Relaxed structures: Cmc21 SrBi2Ta2O9(100) on P-43m Cu3TaSe4(100)

2 cells of SrBi2Ta2O9(100) on 2 of Cu3TaSe4(100), with [011] along [011]; the film is strained by +1.8% and +1.6% in the plane and −0.9% along its normal. The learned potential PET-MAD placed the film on the substrate, for up to three pairs of terminations. DFT then relaxed up to 6 Å on each side of the interface, with the rest of the substrate held and the rest of the film rigid, and the same atoms of each slab alone.

The interface (16 Bi, 24 Cu, 72 O, 32 Se, 8 Sr and 24 Ta atoms), relaxed in r2SCAN+rVV10:
176
Lattice="5.6194 5.6194 0 -5.6194 5.6194 0 0 0 61.44" pbc="T T F"
Cu 2.8 2.812 6.716
Se 1.371 1.375 7.845
Se -1.388 4.231 7.808
Se 4.24 4.24 7.843
Se 1.387 7.006 7.804
Ta 2.807 8.429 9.141
Cu -0.005 2.867 9.242
Cu -2.756 5.614 9.238
Cu 2.743 5.622 9.24
Cu 0 8.363 9.239
Ta 2.806 2.809 9.291
Se 4.202 7.028 10.601
Se 1.407 9.823 10.604
Se 1.39 4.224 10.68
Se -1.399 7.009 10.678
Cu -2.81 2.81 12.039
Cu 2.81 2.81 12.039
Se 1.397 1.397 13.436
Se -1.397 4.222 13.436
Se 4.222 4.222 13.436
Se 1.397 7.017 13.436
Ta -2.81 2.81 14.848
Cu 0 2.81 14.848
Ta 2.81 2.81 14.848
Cu -2.81 5.619 14.848
Cu 2.81 5.619 14.848
Cu 0 8.429 14.848
Se -1.397 1.397 16.261
Se -4.222 4.222 16.261
Se 1.397 4.222 16.261
Se -1.397 7.017 16.261
Cu -2.81 2.81 17.658
Cu 2.81 2.81 17.658
Se 1.397 1.397 19.055
Se -1.397 4.222 19.055
Se 4.222 4.222 19.055
Se 1.397 7.017 19.055
Ta -2.81 2.81 20.468
Cu 0 2.81 20.468
Ta 2.81 2.81 20.468
Cu -2.81 5.619 20.468
Cu 2.81 5.619 20.468
Cu 0 8.429 20.468
Se -1.397 1.397 21.88
Se -4.222 4.222 21.88
Se 1.397 4.222 21.88
Se -1.397 7.017 21.88
Cu -2.786 2.829 23.266
Cu -2.804 8.423 23.305
Se 1.456 6.99 24.647
Se -1.333 4.2 24.672
Se -4.158 6.99 24.733
Se -1.374 9.807 24.701
Cu 0.062 8.394 26.05
Ta -2.737 2.762 26.067
Cu 0.068 2.819 26.118
Cu -2.744 5.573 26.1
Cu 2.803 5.57 26.101
Ta -2.744 8.391 26.164
Se -1.24 6.929 27.471
Se 4.279 6.95 27.488
Se 1.452 9.786 27.497
Se 1.491 4.145 27.55
Cu 2.723 8.188 28.714
Bi -1.065 7.526 30.346
O -3.097 7.735 30.406
O 2.785 5.079 30.495
O 2.396 8.134 30.538
O -1.259 5.549 30.807
Bi -3.158 4.786 31.325
Bi 1.806 3.655 31.638
Bi 3.392 6.706 31.663
O -2.079 3.686 32.794
O -3.961 6.239 32.811
O 1.64 6.327 32.784
O -1.983 9.141 32.752
O -0.223 2.142 34.556
Ta -1.609 3.628 34.631
O -0.145 4.94 34.642
Ta -4.378 6.43 34.61
Ta 1.209 6.426 34.635
O -0.209 7.754 34.625
Ta -1.588 9.24 34.622
O -0.169 10.56 34.644
O 2.663 4.992 34.996
O -3.041 7.824 34.998
O 2.602 7.8 34.988
O -2.952 5.004 35.062
O -1.363 3.507 36.671
Sr 1.21 3.652 36.671
O -4.632 6.341 36.671
O 0.987 6.341 36.671
Sr -1.571 6.463 36.67
Sr 4.048 6.463 36.67
O -1.363 9.126 36.671
Sr 1.21 9.271 36.671
O -2.941 5.011 38.36
O 2.678 5.011 38.36
O -3.063 7.83 38.374
O 2.557 7.83 38.374
O -0.263 2.084 38.744
Ta -1.592 3.637 38.736
O -0.123 4.903 38.73
Ta -4.387 6.445 38.738
Ta 1.232 6.445 38.738
O -0.263 7.703 38.744
Ta -1.592 9.257 38.736
O -0.123 10.523 38.73
O -1.933 3.498 40.58
O -4.046 6.28 40.577
O 1.573 6.28 40.577
O -1.933 9.117 40.58
Bi 1.455 4.039 41.567
Bi -1.731 6.851 41.587
Bi 3.889 6.851 41.587
Bi 1.455 9.658 41.567
O -0.251 2.406 42.774
O -2.878 5.223 42.839
O -0.068 5.224 42.77
O 2.742 5.223 42.839
O -3.06 8.025 42.839
O -0.251 8.026 42.774
O 2.56 8.025 42.839
O -0.068 10.844 42.77
Bi 1.079 1.227 44.024
Bi -1.354 4.041 44.046
Bi 1.079 6.847 44.024
Bi -1.354 9.66 44.046
O 0.879 3.499 45.029
O -1.238 6.281 45.032
O 4.382 6.28 45.032
O 0.879 9.119 45.029
Ta 1.217 3.637 46.874
O -2.935 4.907 46.883
O 2.684 4.907 46.883
Ta -1.58 6.445 46.871
Ta 4.04 6.445 46.871
O -3.071 7.706 46.862
O 2.549 7.706 46.862
Ta 1.217 9.256 46.874
O -0.25 2.208 47.235
O -0.135 5.009 47.245
O -0.25 7.827 47.235
O -0.134 10.628 47.245
O 1.446 3.507 48.939
Sr -1.6 3.652 48.939
O -1.823 6.341 48.938
O 3.797 6.341 48.938
Sr -4.381 6.463 48.938
Sr 1.238 6.463 48.938
O 1.446 9.126 48.939
Sr -1.6 9.271 48.939
O -0.147 4.997 50.546
O -0.147 10.616 50.546
O -0.226 2.187 50.556
O -0.226 7.806 50.556
Ta 1.201 3.627 50.983
O -2.964 4.937 51.027
O 2.655 4.937 51.027
Ta -1.565 6.438 50.981
Ta 4.055 6.438 50.981
O -3.029 7.747 51.035
O 2.591 7.747 51.035
Ta 1.201 9.246 50.983
O 0.641 3.547 52.785
O -1.009 6.349 52.785
O 4.611 6.349 52.785
O 0.641 9.166 52.785
Bi 0.728 1.046 54.065
Bi -1.102 3.858 54.062
Bi 0.728 6.666 54.065
Bi -1.102 9.477 54.062
O -0.483 2.25 55.175
O 0.101 5.062 55.18
O -0.483 7.869 55.175
O 0.101 10.682 55.18

The strained slab of Cmc21 SrBi2Ta2O9(100) alone (16 Bi, 72 O, 8 Sr and 16 Ta atoms), relaxed in r2SCAN+rVV10:
112
Lattice="5.6194 5.6194 0 -5.6194 5.6194 0 0 0 38.4" pbc="T T F"
O -2.314 4.693 6.829
O 3.31 4.692 6.831
O -2.833 7.503 6.835
O 2.791 7.503 6.833
Bi 2.127 3.474 7.943
Bi -1.646 6.28 7.935
Bi 3.978 6.281 7.936
Bi 2.127 9.091 7.942
O -1.744 3.178 9.223
O -3.385 5.979 9.225
O 2.237 5.981 9.224
O -1.744 8.798 9.224
O 0.212 1.767 10.963
Ta -1.18 3.258 11.023
O 0.279 4.577 10.976
Ta -3.949 6.069 11.025
Ta 1.674 6.067 11.025
O 0.212 7.386 10.963
Ta -1.178 8.875 11.023
O 0.279 10.196 10.976
O -2.605 7.446 11.449
O 3.014 7.446 11.449
O -2.522 4.636 11.457
O 3.096 4.636 11.457
O -0.932 3.142 13.068
Sr 1.641 3.288 13.068
O -4.201 5.976 13.068
O 1.418 5.976 13.068
Sr -1.14 6.098 13.067
Sr 4.479 6.098 13.067
O -0.932 8.761 13.068
Sr 1.641 8.907 13.068
O -2.51 4.646 14.757
O 3.109 4.646 14.757
O -2.632 7.465 14.772
O 2.988 7.465 14.772
O 0.168 1.719 15.142
Ta -1.161 3.273 15.133
O 0.308 4.539 15.128
Ta -3.956 6.08 15.135
Ta 1.663 6.08 15.135
O 0.168 7.338 15.142
Ta -1.161 8.892 15.133
O 0.308 10.158 15.128
O -1.502 3.133 16.977
O -3.615 5.916 16.974
O 2.004 5.916 16.974
O -1.502 8.752 16.977
Bi 1.886 3.674 17.964
Bi -1.3 6.486 17.984
Bi 4.32 6.486 17.984
Bi 1.885 9.293 17.964
O 0.18 2.042 19.171
O -2.447 4.858 19.236
O 0.363 4.86 19.168
O 3.173 4.858 19.236
O -2.629 7.66 19.236
O 0.18 7.661 19.171
O 2.991 7.66 19.236
O 0.363 10.479 19.168
Bi -0.923 3.676 20.443
Bi -4.11 6.482 20.421
Bi 1.51 6.482 20.421
Bi -0.923 9.295 20.443
O 1.31 3.135 21.426
O -0.807 5.916 21.43
O 4.813 5.916 21.43
O 1.31 8.754 21.426
Ta 1.648 3.272 23.271
O -2.504 4.542 23.28
O 3.115 4.542 23.28
Ta -1.149 6.08 23.268
Ta 4.471 6.08 23.268
O -2.639 7.341 23.259
O 2.98 7.341 23.259
Ta 1.648 8.892 23.271
O 0.181 1.843 23.633
O 0.296 4.644 23.643
O 0.181 7.463 23.633
O 0.297 10.264 23.643
O 1.877 3.142 25.336
Sr -1.169 3.288 25.336
O -1.392 5.976 25.336
O 4.228 5.976 25.336
Sr -3.95 6.098 25.335
Sr 1.669 6.098 25.335
O 1.877 8.761 25.336
Sr -1.169 8.907 25.336
O 0.284 4.632 26.943
O 0.284 10.251 26.943
O 0.205 1.822 26.954
O 0.205 7.442 26.954
Ta 1.632 3.262 27.381
O -2.533 4.573 27.424
O 3.086 4.573 27.424
Ta -1.134 6.073 27.378
Ta 4.486 6.073 27.378
O -2.598 7.382 27.433
O 3.022 7.382 27.433
Ta 1.632 8.882 27.381
O 1.072 3.182 29.182
O -0.578 5.984 29.182
O 5.042 5.984 29.182
O 1.072 8.801 29.182
Bi -0.671 3.493 30.459
Bi -4.46 6.301 30.462
Bi 1.159 6.301 30.462
Bi -0.671 9.113 30.459
O -0.052 1.885 31.572
O 0.532 4.698 31.577
O -0.052 7.505 31.572
O 0.532 10.317 31.577
